Relaxed surfaces of Sr5Ta6O20 (P-1)

Miller indices refer to the conventional cell with roughly a = 7.9 Å, b = 5.7 Å, c = 19.5 Å, alpha = 97.0°, beta = 84.2°, gamma = 90.0°. A slab's termination, or an adsorbate's site, needn't be the most stable one. Unless it was free, the lattice is the bulk crystal's, which may come from another functional.

A (001) slab (40 O, 10 Sr and 12 Ta atoms), relaxed in r2SCAN:
62
Lattice="5.6767 0 0 0.0002 7.8706 0 0 0 32.6735" pbc="T T F"
O 1.003 0.142 7.817
O 1.003 3.793 7.817
Sr 2.26 5.903 7.933
O 3.853 4.094 8.143
O 3.853 7.712 8.143
Sr 2.522 1.968 8.62
Ta 5.391 3.948 9.104
Ta 5.391 7.859 9.104
O 5.19 1.968 9.414
O 0.095 5.903 9.446
O 1.451 0.298 10.614
O 1.451 3.637 10.614
O 4.319 4.024 11.001
O 4.319 7.782 11.001
Sr 5.568 1.968 11.933
Ta 2.692 0.014 12.018
Ta 2.692 3.921 12.018
O 2.443 5.903 12.009
Sr 5.556 5.903 12.071
O 2.963 1.968 12.277
O 1.076 0.104 13.301
O 1.076 3.832 13.301
O 3.93 4.288 13.702
O 3.931 7.518 13.702
O 5.219 1.968 14.678
Ta 5.487 0.023 14.792
Ta 5.487 3.913 14.792
O 0.177 5.903 14.786
Sr 2.701 5.903 15.535
O 1.282 0.166 16.202
O 1.282 3.769 16.202
O 4.395 4.101 16.472
O 4.395 7.705 16.472
Sr 2.976 1.968 17.138
O 5.5 1.968 17.888
Ta 0.19 3.958 17.882
Ta 0.19 7.848 17.882
O 0.458 5.903 17.996
O 1.746 0.353 18.972
O 1.746 3.582 18.972
O 4.601 4.039 19.372
O 4.601 7.767 19.372
O 2.714 5.903 20.396
Sr 0.121 1.968 20.603
O 3.234 1.968 20.665
Ta 2.985 3.95 20.655
Sr 0.109 5.903 20.741
Ta 2.985 7.856 20.655
O 1.358 0.089 21.673
O 1.358 3.847 21.673
O 4.226 4.233 22.059
O 4.226 7.572 22.059
O 5.581 1.968 23.228
O 0.487 5.903 23.26
Ta 0.286 0.012 23.569
Ta 0.286 3.923 23.569
Sr 3.155 5.903 24.054
O 1.824 0.158 24.53
O 1.824 3.777 24.53
Sr 3.416 1.968 24.74
O 4.674 4.078 24.857
O 4.674 7.728 24.857

A (100) slab (160 O, 40 Sr and 48 Ta atoms), relaxed in r2SCAN with the first 116 atoms held:
248
Lattice="11.3534 0 0 2.5024 19.4029 0 0 0 31.0603" pbc="T T F"
O 5.773 7.055 12.142
O 11.45 7.055 12.142
Sr 2.582 8.792 12.319
Sr 8.259 8.792 12.319
O 6.98 10.952 12.463
O 12.657 10.952 12.463
O 6.781 13.799 12.627
O 12.458 13.799 12.627
O 4.009 11.031 12.662
O 9.686 11.031 12.662
Ta 2.618 12.249 12.681
Ta 8.295 12.249 12.681
O 3.863 14.002 12.944
O 9.54 14.002 12.944
Ta 5.44 15.097 12.954
Ta 11.117 15.097 12.954
O 7.033 16.429 12.995
O 12.71 16.429 12.995
Ta 2.645 17.867 13.219
Ta 8.322 17.867 13.219
O 6.892 19.31 13.235
O 12.569 19.31 13.235
O 3.996 2.705 13.348
O 9.673 2.705 13.348
O 4.183 16.698 13.459
O 9.86 16.698 13.459
O 1.287 0.093 13.572
O 6.964 0.093 13.572
Ta 5.534 1.536 13.589
Ta 11.211 1.536 13.589
O 1.146 2.974 13.813
O 6.822 2.974 13.813
Ta 2.739 4.305 13.853
Ta 8.416 4.305 13.853
O 4.316 5.401 13.863
O 9.993 5.401 13.863
Ta 5.561 7.153 14.127
Ta 11.238 7.153 14.127
O 4.17 8.372 14.146
O 9.847 8.372 14.146
O 1.398 5.604 14.181
O 7.075 5.604 14.181
O 1.199 8.451 14.344
O 6.876 8.451 14.344
Sr 5.597 10.611 14.489
Sr 11.274 10.611 14.489
O 2.406 12.348 14.665
O 8.083 12.348 14.665
Sr 2.576 14.939 14.931
O 5.676 14.941 14.927
Sr 8.253 14.939 14.931
O 11.353 14.941 14.927
O 2.314 17.66 15.204
O 7.991 17.66 15.204
Sr 5.448 18.343 15.274
Sr 11.125 18.343 15.274
O 5.263 1.462 15.53
O 10.939 1.462 15.53
O 2.979 3.876 15.777
O 8.656 3.876 15.777
Sr 5.599 4.176 15.809
Sr 11.275 4.176 15.809
O 5.342 6.722 16.066
O 11.019 6.722 16.066
Sr 2.778 8.364 16.229
Sr 8.455 8.364 16.229
O 4.014 10.624 16.36
O 9.69 10.624 16.36
O 6.989 10.539 16.54
O 12.666 10.539 16.54
Ta 2.618 11.84 16.588
Ta 8.294 11.84 16.588
O 3.874 13.613 16.679
O 9.55 13.613 16.679
O 4.18 16.361 16.72
O 9.856 16.361 16.72
O 6.791 13.36 16.948
O 12.467 13.36 16.948
Ta 5.442 14.693 16.89
Ta 11.119 14.693 16.89
O 7.032 16.011 17.12
O 12.709 16.011 17.12
Ta 2.645 17.462 17.192
Ta 8.322 17.462 17.192
O 3.79 19.128 17.172
O 9.467 19.128 17.172
Ta 5.534 1.144 17.446
Ta 11.211 1.144 17.446
O 1.147 2.595 17.518
O 6.824 2.595 17.518
O 6.892 18.881 17.466
O 12.568 18.881 17.466
Ta 2.737 3.914 17.747
Ta 8.413 3.914 17.747
O 1.389 5.246 17.69
O 7.065 5.246 17.69
O 3.999 2.245 17.918
O 9.676 2.245 17.918
O 4.306 4.993 17.959
O 9.982 4.993 17.959
Ta 5.561 6.766 18.049
Ta 11.238 6.766 18.049
O 1.19 8.067 18.098
O 6.867 8.067 18.098
O 4.166 7.982 18.278
O 9.842 7.982 18.278
Sr 5.401 10.243 18.409
Sr 11.078 10.243 18.409
O 2.837 11.884 18.571
O 8.514 11.884 18.571
Sr 2.581 14.43 18.829
Sr 8.257 14.43 18.829
O 5.2 14.73 18.861
O 10.877 14.73 18.861
O 2.916 17.144 19.108
O 8.593 17.144 19.108
O 11.032 2.571 7.631
Sr 11.044 5.07 7.845
O 3.014 4.746 7.972
O 8.59 4.881 7.973
Sr 5.455 5.134 8.011
O 5.168 7.526 8.28
O 10.769 7.552 8.275
O 7.102 11.544 8.423
Sr 2.932 9.225 8.477
Sr 8.64 9.204 8.461
O 12.762 11.466 8.469
O 4.025 11.468 8.557
O 9.725 11.454 8.572
O 3.987 14.331 8.603
O 9.674 14.351 8.572
O 6.412 0.432 8.701
Ta 2.694 12.7 8.85
Ta 8.43 12.72 8.841
O 3.941 17.005 8.881
O 6.748 17.035 8.882
O 12.494 14.298 8.983
O 6.827 14.357 9.001
O 9.607 17.009 8.967
O 12.475 16.978 9.014
Ta 5.351 15.565 9.107
Ta 11.064 15.595 9.118
O 1.166 0.432 9.198
Ta 11.181 1.995 9.31
O 6.788 3.244 9.444
Ta 8.126 18.22 9.422
Ta 2.57 18.293 9.449
O 10.051 0.301 9.563
Ta 5.534 1.845 9.803
O 1.24 3.25 9.801
Ta 2.667 4.728 9.771
Ta 8.392 4.716 9.786
O 1.219 5.964 9.789
O 4.057 2.997 9.887
O 6.886 5.94 9.906
O 9.695 3.109 10.011
O 4.367 0.219 10.081
Ta 5.541 7.573 10.133
Ta 11.191 7.56 10.116
O 1.244 8.834 10.145
O 6.933 8.854 10.144
O 4.206 5.829 10.185
O 9.868 5.853 10.201
Sr 5.577 11.005 10.415
O 4.215 8.892 10.472
O 9.882 8.889 10.481
Sr 11.236 10.977 10.451
O 2.773 12.735 10.722
O 8.46 12.738 10.72
Sr 2.516 15.283 10.916
Sr 8.226 15.269 10.946
O 5.18 15.522 10.969
O 10.875 15.492 10.975
O 8.53 17.839 11.24
O 2.83 17.872 11.245
Sr 2.541 1.383 11.448
Sr 8.673 1.33 11.531
O 6.069 1.74 11.586
O 11.425 1.69 11.657
Sr 11.272 4.459 11.817
O 8.127 4.344 11.904
O 2.544 4.379 11.904
Sr 5.602 4.58 11.861
Sr 2.948 0.11 19.416
O 5.836 0.962 19.384
Sr 10.666 19.304 19.394
O 0.297 1.046 19.49
Sr 11.199 3.677 19.745
Sr 5.56 3.458 19.772
O 2.456 3.685 19.775
O 8.233 3.734 19.78
O 5.783 6.169 19.976
O 11.448 6.209 19.991
Sr 2.695 8.017 20.276
Sr 8.379 8.001 20.279
O 6.992 10.049 20.285
O 1.316 10.07 20.292
O 6.81 13.005 20.492
O 12.498 13.028 20.489
O 4.044 10.19 20.598
O 9.719 10.176 20.589
Ta 2.609 11.421 20.618
Ta 8.28 11.401 20.614
O 6.91 15.71 20.715
O 12.591 15.74 20.735
O 3.854 13.143 20.834
O 9.539 13.115 20.836
Ta 11.084 14.25 20.817
Ta 5.428 14.256 20.825
O 9.794 15.835 21.088
Ta 2.606 17.025 21.138
Ta 8.273 17.03 21.123
O 4.107 15.858 21.154
O 6.897 18.532 21.187
O 12.597 18.635 21.213
Ta 11.35 0.766 21.286
O 4.065 1.975 21.333
O 9.863 2.001 21.495
O 9.47 18.624 21.491
O 3.801 18.685 21.502
Ta 2.72 3.486 21.606
Ta 8.383 3.509 21.616
O 7.061 2.05 21.703
Ta 5.572 0.704 21.807
Ta 5.636 6.246 21.84
O 1.346 2.012 21.902
O 4.223 4.617 21.894
O 9.911 4.656 21.902
Ta 11.316 6.269 21.868
O 1.351 4.697 22.136
O 4.304 7.469 22.111
O 9.988 7.499 22.142
O 7.042 4.704 22.174
O 1.246 7.534 22.248
O 6.911 7.517 22.225
Sr 5.726 9.703 22.263
Sr 11.399 9.721 22.268
O 2.227 11.521 22.457
O 7.903 11.493 22.453
Sr 2.437 14.038 22.702
Sr 8.117 14.024 22.706
O 5.662 14.427 22.718
O 11.329 14.43 22.713
Sr 11.152 16.993 22.756
Sr 5.572 17.054 22.782
O 8.032 16.578 22.959
O 2.296 16.681 22.984
O 5.299 0.535 23.522

A (2-10) slab (160 O, 40 Sr and 48 Ta atoms), relaxed in r2SCAN with the first 129 atoms held:
248
Lattice="13.8149 0 0 -0.9374 19.5411 0 0 0 30.4702" pbc="T T F"
O 9.424 10.039 11.914
O 10.374 6.061 12.047
O 2.417 10.021 12.041
O 7.245 18.736 12.048
O 11.963 14.476 12.069
O 3.819 6.088 12.301
Ta 1.352 17.016 12.33
Ta 8.293 17.023 12.283
O 1.541 2.07 12.363
O 9.659 12.852 12.367
Sr 4.851 17.69 12.433
O 8.329 2.045 12.535
O 1.397 4.727 12.562
O 2.512 12.801 12.693
O 9.395 15.483 12.72
Sr 11.936 19.38 12.822
Ta 2.557 0.513 12.925
O 8.065 4.676 12.887
O 2.368 15.458 12.892
Ta 9.431 0.505 12.972
O 0.09 11.441 12.954
O 5.761 3.053 13.186
O 1.492 7.507 13.214
O 7.35 11.468 13.208
O 9.541 18.333 13.207
O 8.3 7.489 13.341
O 13.059 3.197 13.483
Sr 0.302 13.946 13.495
Ta 3.729 14.011 13.502
Ta 10.651 14.017 13.486
Sr 7.209 14.056 13.519
O 2.454 18.293 13.464
O 4.969 9.847 13.574
O 10.899 1.54 13.724
O 0.024 16.671 13.732
Ta 2.517 6.098 13.814
Ta 9.429 6.086 13.807
O 11.758 9.849 13.755
Sr 5.929 7.491 13.997
Sr 12.996 7.503 14.114
O 5.076 12.803 14.132
O 7.427 16.734 14.09
O 10.5 4.238 14.163
O 4.96 15.564 14.193
O 3.615 1.461 14.256
O 3.498 4.223 14.318
Sr 9.393 9.523 14.336
O 11.889 12.787 14.286
O 1.148 0.291 14.36
Sr 2.646 9.535 14.453
Ta 6.057 10.928 14.636
Ta 12.96 10.939 14.643
O 8.55 0.355 14.717
O 10.631 7.176 14.694
O 11.49 15.486 14.726
Sr 1.365 2.97 14.93
Ta 4.845 3.015 14.948
O 3.605 7.178 14.876
Ta 11.739 3.008 14.963
Sr 8.273 3.079 14.955
O 9.33 13.829 14.966
O 5.183 18.273 14.986
O 0.275 9.536 15.109
O 1.224 5.558 15.241
O 7.082 9.518 15.236
O 11.911 18.233 15.243
O 2.814 13.972 15.264
O 8.484 5.585 15.496
Ta 6.017 16.512 15.525
Ta 12.958 16.52 15.478
O 6.206 1.567 15.558
O 0.51 12.349 15.562
Sr 9.516 17.187 15.627
O 12.994 1.542 15.73
O 6.063 4.224 15.756
O 7.177 12.298 15.888
O 0.245 14.98 15.915
Sr 2.786 18.877 16.017
Ta 7.223 0.01 16.119
O 12.73 4.173 16.082
O 4.756 10.938 16.148
O 7.034 14.955 16.087
Ta 0.282 0.002 16.166
O 10.426 2.55 16.381
O 6.157 7.004 16.408
O 12.016 10.965 16.403
O 0.392 17.83 16.401
O 12.965 6.986 16.535
O 3.91 2.694 16.678
Sr 4.967 13.443 16.69
Ta 1.501 13.514 16.681
Ta 8.394 13.507 16.697
Sr 11.875 13.552 16.714
O 7.119 17.79 16.659
O 9.635 9.344 16.769
O 1.75 1.036 16.919
O 4.69 16.167 16.927
Ta 0.279 5.583 17.002
Ta 7.183 5.594 17.009
O 2.609 9.346 16.95
Sr 10.594 6.988 17.192
Sr 3.847 7 17.308
O 9.742 12.299 17.327
O 12.092 16.231 17.284
O 1.35 3.735 17.358
O 9.625 15.061 17.388
O 8.28 0.958 17.451
O 8.164 3.72 17.512
Sr 0.244 9.019 17.531
O 2.74 12.284 17.481
Sr 7.311 9.032 17.647
O 4.876 19.329 17.555
Ta 3.811 10.436 17.837
Ta 10.723 10.425 17.831
O 1.482 6.673 17.889
O 2.341 14.983 17.921
O 12.278 19.393 17.912
Sr 6.03 2.467 18.125
Ta 9.511 2.512 18.143
Sr 12.938 2.576 18.149
O 8.27 6.675 18.07
Ta 2.589 2.505 18.158
O 0.18 13.326 18.161
O 9.849 17.77 18.181
O 4.94 9.033 18.304
O 5.889 5.054 18.436
O 11.748 9.015 18.431
O 2.761 17.73 18.438
O 7.479 13.469 18.459
O 11.942 17.743 7.886
O 2.315 16.623 8.329
O 9.805 19.377 8.698
O 7.498 15.029 8.956
Sr 0.339 18.094 9.116
O 2.512 19.279 9.08
O 11.11 2.737 9.181
Ta 3.592 17.534 9.25
O 5.001 19.022 9.218
O 5.052 13.41 9.334
Ta 10.841 17.695 9.306
O 3.891 2.584 9.416
O 10.905 7.16 9.48
O 11.965 13.321 9.523
O 4.87 16.197 9.634
O 3.555 7.049 9.678
Sr 7.384 19.295 9.663
Ta 11.593 1.166 9.81
Ta 4.703 1.061 9.868
O 9.469 11.826 9.926
Sr 9.517 14.199 9.923
O 11.521 15.981 9.852
Sr 2.847 14.307 10.002
O 2.666 11.938 10.071
Ta 6.168 14.626 10.117
O 8.369 3.762 10.338
O 11.831 18.897 10.347
O 0.202 10.375 10.407
O 7.026 10.341 10.545
Ta 12.849 14.574 10.452
O 9.11 17.349 10.474
O 6.349 1.835 10.599
O 5.682 4.663 10.769
Ta 4.846 6.401 10.766
Ta 11.777 6.42 10.833
Sr 1.456 8.244 10.796
Sr 8.356 8.209 10.843
O 0.393 16.2 10.819
O 12.794 4.708 10.927
O 0.515 13.472 10.944
O 13.049 1.951 10.976
O 2.878 17.377 10.992
Sr 11.636 11.019 11.099
Sr 4.846 11.454 11.107
O 7.26 13.281 11.107
O 10.332 0.929 11.166
O 6.069 7.614 11.299
Ta 1.404 11.444 11.345
Ta 8.281 11.46 11.31
O 12.894 7.647 11.544
O 3.961 0.858 11.61
Ta 7.118 3.45 11.593
Sr 10.29 3.507 11.628
O 6.793 16.071 11.615
Sr 3.714 3.472 11.821
O 4.665 14.272 11.84
O 0.55 18.804 11.791
Ta 0.117 3.442 11.899
Ta 3.872 16.118 18.537
O 10.976 1.176 18.731
O 13.21 5.078 18.701
O 10.747 3.835 18.797
O 5.26 11.736 18.753
Ta 10.584 16.066 18.819
Sr 0.146 16.996 18.757
O 3.858 1.1 18.891
O 3.524 3.734 19.172
O 9.166 10.421 19.169
O 4.81 14.476 19.166
Sr 7.353 18.397 19.172
O 11.72 11.755 19.277
O 11.75 14.414 19.403
Ta 10.754 19.031 19.442
Ta 3.869 19.079 19.55
O 1.273 2.006 19.647
O 2.81 10.548 19.587
O 4.928 17.257 19.647
O 10.636 6.556 19.669
O 8.564 2.33 19.811
O 3.693 6.588 19.767
Sr 9.579 13.186 19.779
Ta 13.144 13.15 19.802
O 11.758 17.326 19.812
Ta 6.003 12.955 19.886
O 0.464 8.66 20.103
Sr 2.655 13.209 20.072
O 9.369 15.569 20.067
O 6.488 0.401 20.185
Ta 4.773 5.088 20.334
Ta 11.654 5.1 20.27
Sr 8.234 5.247 20.257
Sr 1.315 6.006 20.297
O 7.064 9.042 20.522
O 6.126 3.446 20.613
O 0.472 14.328 20.617
O 9.306 18.995 20.558
Sr 11.72 8.363 20.825
Ta 1.465 10.03 20.797
Ta 8.337 10.282 20.827
O 0.424 11.653 20.798
O 12.825 0.373 20.888
O 12.772 3.254 20.859
Sr 4.808 8.345 20.91
O 7.552 12.079 20.891
O 2.891 19.076 21.034
Ta 0.131 1.849 21.126
O 6.032 6.216 21.121
O 12.824 6.205 21.24
O 4.81 12.854 21.23
Sr 10.372 1.983 21.445
O 10.35 4.471 21.421
Ta 6.878 1.877 21.459
O 3.584 4.563 21.643
Sr 3.463 2.095 21.795
O 9.7 9.716 21.865
O 2.451 9.38 22.138
O 8.337 1.935 22.529
O 5.559 1.571 22.631
O 1.144 1.918 22.596

A (21-2) slab (160 O, 40 Sr and 48 Ta atoms), relaxed in r2SCAN with the first 98 atoms held:
248
Lattice="13.8146 0 0 -6.1549 20.4189 0 0 0 27.9265" pbc="T T F"
O 1.02 10.187 11.666
O 7.874 3.069 11.829
O 3.98 17.387 11.811
O 7.572 10.329 11.875
Ta -0.315 4.644 11.985
Ta 6.625 4.66 12.03
O 9.908 12.012 12.012
O 1.012 0.224 12.149
O 3.085 12.055 12.143
Sr 8.899 14.315 12.053
Sr 1.83 14.379 12.148
O -2.702 17.498 12.133
Sr 3.184 4.001 12.211
O 5.161 5.931 12.206
Ta -3.916 18.947 12.272
Sr -0.485 18.884 12.299
Ta 2.981 18.937 12.256
Sr 6.416 18.988 12.261
Sr 0.881 7.757 12.608
Ta 4.316 7.809 12.613
Ta 11.213 7.798 12.597
Sr 7.782 7.862 12.57
O 8.291 0.396 12.663
Sr 10.268 2.325 12.658
O -1.375 6.102 12.72
O 9.999 9.248 12.736
Sr 5.467 12.366 12.721
O 4.212 14.69 12.726
Ta 6.827 1.666 12.839
Sr -1.602 12.431 12.816
Ta -0.048 1.682 12.884
O -2.611 14.733 12.857
O 5.578 3.258 13.04
O -0.275 16.416 12.994
O 3.317 9.358 13.058
Ta 1.965 11.047 13.205
Ta 8.876 11.038 13.214
O 6.277 16.558 13.203
O 12.665 3.342 13.286
O 1.094 5.122 13.356
O -5.269 18.182 13.399
O 0.759 12.444 13.474
O 1.75 18.22 13.537
O 7.507 5.346 13.642
O 7.792 12.472 13.648
O 4.3 19.469 13.652
O 9.849 6.813 13.815
O -2.998 19.736 13.846
O 5.724 0.514 13.948
O 3.063 6.867 13.979
O 12.752 0.568 14.112
O 5.63 8.064 14.08
O 1.28 2.035 14.284
O -1.669 8.331 14.275
O 8.654 15.328 14.278
O 0.882 9.58 14.39
O 7.901 9.618 14.527
O 1.873 15.356 14.452
O 7.692 2.259 14.57
O 9.936 4.039 14.64
O 10.169 11.242 14.724
Ta 0.667 16.753 14.721
Ta 7.571 16.762 14.712
O 3.209 4.123 14.886
O 2.906 11.384 14.932
O -0.685 18.442 14.869
Ta 8.834 5.699 15.042
Ta 1.96 5.715 15.087
O 5.242 13.066 15.069
Sr 4.234 15.369 15.111
O 10.161 1.279 15.207
O -1.58 13.11 15.201
Sr -2.836 15.434 15.205
O 6.447 18.552 15.191
Sr -1.481 5.056 15.268
O 0.495 6.985 15.263
Ta -1.684 19.991 15.313
Sr 1.751 20.043 15.318
Ta 5.234 20.002 15.33
Sr -5.15 19.938 15.356
Sr 3.116 8.916 15.628
O 3.626 1.451 15.721
Sr 5.603 3.38 15.716
Sr 10.03 8.811 15.666
Ta -0.35 8.863 15.671
Ta 6.547 8.853 15.654
O 7.774 7.157 15.777
O 5.334 10.302 15.793
Sr 0.802 13.421 15.779
O -0.454 15.745 15.783
Ta 2.161 2.721 15.897
Ta 9.101 2.737 15.942
Sr 7.547 13.485 15.873
O 6.539 15.788 15.915
O 0.912 4.312 16.098
O -1.348 10.413 16.115
O -4.94 17.471 16.052
O 1.612 17.613 16.26
O 4.821 4.754 7.546
O 4.052 13.892 7.652
Sr 5.478 7.12 7.828
O -2.5 14.418 7.827
O 6.404 17.458 7.871
O -1.26 4.87 8.144
O 4.421 20.282 8.226
O 7.553 5.982 8.289
O 3.064 7.232 8.26
O 2.133 16.715 8.288
O -4.65 16.897 8.312
O 9.98 7.7 8.401
O -0.201 18.99 8.427
O 5.264 2.087 8.612
O 3.167 0.15 8.686
Ta 3.054 14.951 8.69
Ta -3.896 15.15 8.721
O 12.495 2.061 8.817
O 5.35 9.312 8.758
O -1.571 9.427 8.839
Ta 4.409 3.825 9
O 0.895 11.043 9.036
Sr -0.507 13.099 9.028
Sr 6.385 13.088 8.995
Sr 4.354 18.085 9.007
Ta 11.51 3.786 9.103
O 9.907 4.853 9.069
O 7.757 10.988 9.074
Sr 7.936 3.459 9.238
Sr -1.598 7.075 9.228
O 8.617 13.996 9.212
Ta 7.544 17.897 9.196
Sr -2.689 18.261 9.154
Ta 0.768 17.756 9.266
Ta 8.835 6.708 9.411
O 6.863 19.663 9.49
Ta 11.281 0.724 9.648
O 1.793 14.008 9.573
O 2.929 4.846 9.714
Ta 2.076 6.712 9.67
O 0.82 8.155 9.687
Sr 0.92 1.179 9.753
O 10.091 2.203 9.821
Ta 4.375 0.9 9.895
Sr 10.005 9.976 9.851
O 7.861 8.304 10.042
Ta 6.561 9.943 10.036
Ta -0.294 10.017 10.044
Sr 3.174 10.32 9.963
O 4.278 15.517 9.953
O -0.623 16.917 10.146
O 5.712 4.195 10.255
O -3.1 15.579 10.349
O 3.316 2.324 10.369
O 5.375 11.44 10.42
O 6.539 17.081 10.542
O -4.735 18.487 10.525
O 0.512 5.696 10.606
O -1.384 11.472 10.562
O 1.637 18.594 10.672
O 11.983 4.189 10.836
O 4.198 19.847 10.891
O 7.859 5.639 10.992
O 10.285 7.119 11.036
O -2.404 19.861 11.111
O 5.951 0.948 11.206
O 2.943 7.321 11.207
O -0.555 14.301 11.176
O 6.485 14.311 11.295
O 5.42 8.665 11.402
O 12.396 1.16 11.477
O -1.267 8.635 11.504
O 0.774 2.991 11.573
Ta -1.598 15.731 11.73
Ta 5.355 15.728 11.724
Ta -2.723 12.072 16.203
Ta 4.23 12.069 16.196
O 8.013 4.39 16.354
O 10.205 6.222 16.45
O 3.899 19.165 16.422
O -2.788 19.135 16.524
O -3.854 13.489 16.632
O 5.844 0.06 16.72
O 2.835 6.433 16.721
O 5.036 7.939 16.816
O 3.187 13.499 16.751
O 12.316 0.262 16.891
O 0.928 1.742 16.934
O -1.567 7.953 17.036
O 10.619 3.193 17.091
O 8.274 1.685 17.321
O 0.994 9.206 17.255
O 7.367 9.313 17.401
O 9.908 10.719 17.384
O 4.016 16.328 17.364
O -2.744 16.36 17.507
O 5.47 5.057 17.558
O 5.732 12.221 17.577
O 3.075 3.186 17.672
O 3.254 10.883 17.78
Ta 2.925 17.783 17.883
Ta -3.929 17.857 17.89
O -5.229 19.496 17.885
Ta 4.411 6.481 18.032
O -1.646 12.283 17.974
Sr -0.542 17.48 17.964
O -1.304 5.178 18.105
Sr 6.441 17.824 18.076
O 5.858 2.536 18.212
Sr 7.867 6.202 18.173
O 1.812 19.645 18.239
Ta 6.711 0.669 18.256
Ta 11.32 6.657 18.279
O 9.583 8.137 18.437
O 0.839 13.792 18.354
Ta -0.048 0.673 18.516
Sr 10.385 0.306 18.699
Sr 0.85 3.922 18.689
Ta 8.902 9.903 18.73
Ta 1.864 10.044 18.66
O 7.829 13.804 18.715
Ta 11.091 3.595 18.824
Sr 5.321 9.539 18.773
O 12.695 2.528 18.858
Ta 4.377 3.556 18.927
Sr -1.722 9.715 18.919
Sr -3.753 14.712 18.932
Sr 3.139 14.701 18.899
O 1.737 16.757 18.891
O 8.689 16.812 18.853
O 10.107 5.32 19.109
O 4.202 18.373 19.087
O 5.619 7.231 19.241
Ta 6.528 12.65 19.205
Ta -0.422 12.849 19.236
O -2.719 18.488 19.169
O 3.523 5.294 19.315
O 2.833 8.81 19.499
O 6.466 20.1 19.526
O 1.234 1.399 19.637
O 7.281 10.903 19.615
O 0.499 11.085 19.639
O 5.723 0.149 19.666
O -1.79 7.518 19.7
O 10.046 2.511 19.782
Sr 3.309 0.261 20.098
O 10.042 10.342 20.055
O 5.132 13.382 20.099
O -1.42 13.908 20.274
O 3.965 2.627 20.38
